Relaxed structures: P4/nmm SrTiN2(001) on R-3c LaAlO3(01-12)

2 cells of SrTiN2(001) on 1 of LaAlO3(01-12), with [1-10] along [01-1-1]; the film is strained by −2.4% and −2.6% in the plane and +2.4% along its normal. The learned potential PET-MAD placed the film on the substrate, for up to three pairs of terminations. DFT then relaxed up to 6 Å on each side of the interface, with the rest of the substrate held and the rest of the film rigid, and the same atoms of each slab alone.

The interface (10 Al, 10 La, 24 N, 30 O, 12 Sr and 12 Ti atoms), relaxed in r2SCAN+rVV10:
98
Lattice="5.3394 0 0 0 5.3496 0 0 0 56" pbc="T T F"
O 5.307 0.325 6.728
La 5.307 2.429 7.001
O 1.272 3.896 8.521
O 3.967 3.921 8.512
Al 5.299 5.266 8.521
O 1.316 1.389 8.762
O 3.975 1.41 8.765
Al 2.634 2.71 8.846
La 2.624 0.03 10.461
O 5.309 5.194 10.492
La 5.296 2.684 10.586
O 2.642 2.849 10.614
O 3.899 1.262 12.334
O 1.229 1.413 12.334
Al 5.309 0 12.44
Al 2.639 2.675 12.44
O 4.049 3.937 12.546
O 1.38 4.087 12.546
La 2.644 0 14.33
O 5.314 0.15 14.33
O 2.644 2.524 14.33
La 5.314 2.675 14.33
O 1.239 3.937 16.113
O 3.909 4.087 16.113
Al 5.319 0 16.219
Al 2.649 2.675 16.219
O 1.39 1.262 16.326
O 4.06 1.413 16.326
La 2.654 0 18.109
La 5.324 2.675 18.109
O 2.654 2.825 18.109
O 5.324 5.199 18.109
O 3.919 1.262 19.892
O 1.249 1.413 19.892
Al 5.328 0.005 20.012
Al 2.66 2.676 19.976
O 4.066 3.949 20.107
O 1.396 4.095 20.122
O 2.662 2.512 21.824
La 0.001 2.68 21.857
O 5.324 0.157 21.952
La 2.671 5.338 21.985
Al 2.665 2.661 23.591
O 1.331 3.958 23.68
O 3.982 3.97 23.688
Al 5.334 0.049 23.908
O 1.331 1.437 23.914
O 4.014 1.452 23.914
La 5.336 2.808 25.446
O 5.337 5.102 25.709
Sr 5.33 0.09 28.021
N 5.331 2.755 28.19
N 2.661 0.136 28.349
Sr 2.661 2.806 28.252
Ti 2.66 0.116 30.13
Ti 5.33 2.774 30.088
N 1.317 1.46 30.819
N 4.003 1.46 30.819
N 1.317 4.105 30.784
N 4.003 4.105 30.783
Ti 5.33 0.106 31.487
Ti 2.66 2.785 31.505
N 5.33 0.109 33.33
N 2.66 2.784 33.33
Sr 2.661 0.111 33.48
Sr 5.33 2.786 33.48
Sr 5.33 0.111 35.974
Sr 2.661 2.786 35.974
N 2.66 0.108 36.125
N 5.33 2.783 36.125
Ti 2.66 0.108 37.967
Ti 5.33 2.783 37.967
N 1.325 1.445 38.663
N 3.995 1.446 38.665
N 1.325 4.12 38.665
N 3.995 4.119 38.663
Ti 5.329 0.109 39.361
Ti 2.659 2.784 39.361
N 5.33 0.109 41.204
N 2.66 2.784 41.204
Sr 2.661 0.111 41.353
Sr 5.33 2.786 41.353
Sr 5.33 0.111 43.848
Sr 2.661 2.786 43.848
N 2.66 0.108 43.999
N 5.33 2.783 43.999
Ti 2.661 0.109 45.839
Ti 5.331 2.784 45.839
N 1.325 1.446 46.521
N 3.994 1.445 46.522
N 1.324 4.12 46.522
N 3.995 4.121 46.521
Ti 5.332 0.11 47.214
Ti 2.662 2.784 47.214
N 5.335 0.106 49.043
N 2.665 2.781 49.043
Sr 2.668 0.113 49.265
Sr 5.338 2.788 49.265

The strained slab of P4/nmm SrTiN2(001) alone (24 N, 12 Sr and 12 Ti atoms), relaxed in r2SCAN+rVV10:
48
Lattice="5.3394 0 0 0 5.3496 0 0 0 34.56" pbc="T T F"
Sr 5.329 0.133 6.732
Sr 2.659 2.807 6.732
N 2.659 0.132 6.899
N 5.328 2.807 6.899
Ti 2.659 0.132 8.727
Ti 5.328 2.807 8.727
N 1.324 1.47 9.421
N 3.993 1.47 9.421
N 1.324 4.144 9.421
N 3.993 4.144 9.421
Ti 5.328 0.133 10.115
Ti 2.659 2.807 10.115
N 5.328 0.132 11.95
N 2.658 2.807 11.95
Sr 2.659 0.134 12.1
Sr 5.329 2.809 12.1
Sr 5.329 0.134 14.594
Sr 2.659 2.809 14.594
N 2.659 0.131 14.745
N 5.328 2.806 14.745
Ti 2.658 0.131 16.587
Ti 5.328 2.806 16.587
N 1.324 1.468 17.283
N 3.993 1.469 17.285
N 1.323 4.143 17.285
N 3.994 4.142 17.283
Ti 5.328 0.132 17.981
Ti 2.658 2.807 17.981
N 5.328 0.132 19.823
N 2.658 2.807 19.823
Sr 2.659 0.134 19.973
Sr 5.329 2.809 19.973
Sr 5.329 0.134 22.468
Sr 2.659 2.809 22.468
N 2.659 0.131 22.619
N 5.328 2.806 22.619
Ti 2.659 0.132 24.459
Ti 5.329 2.807 24.459
N 1.323 1.469 25.141
N 3.992 1.468 25.142
N 1.323 4.143 25.142
N 3.993 4.144 25.141
Ti 5.33 0.133 25.834
Ti 2.66 2.807 25.834
N 5.334 0.129 27.662
N 2.664 2.804 27.662
Sr 2.667 0.136 27.885
Sr 5.337 2.811 27.885
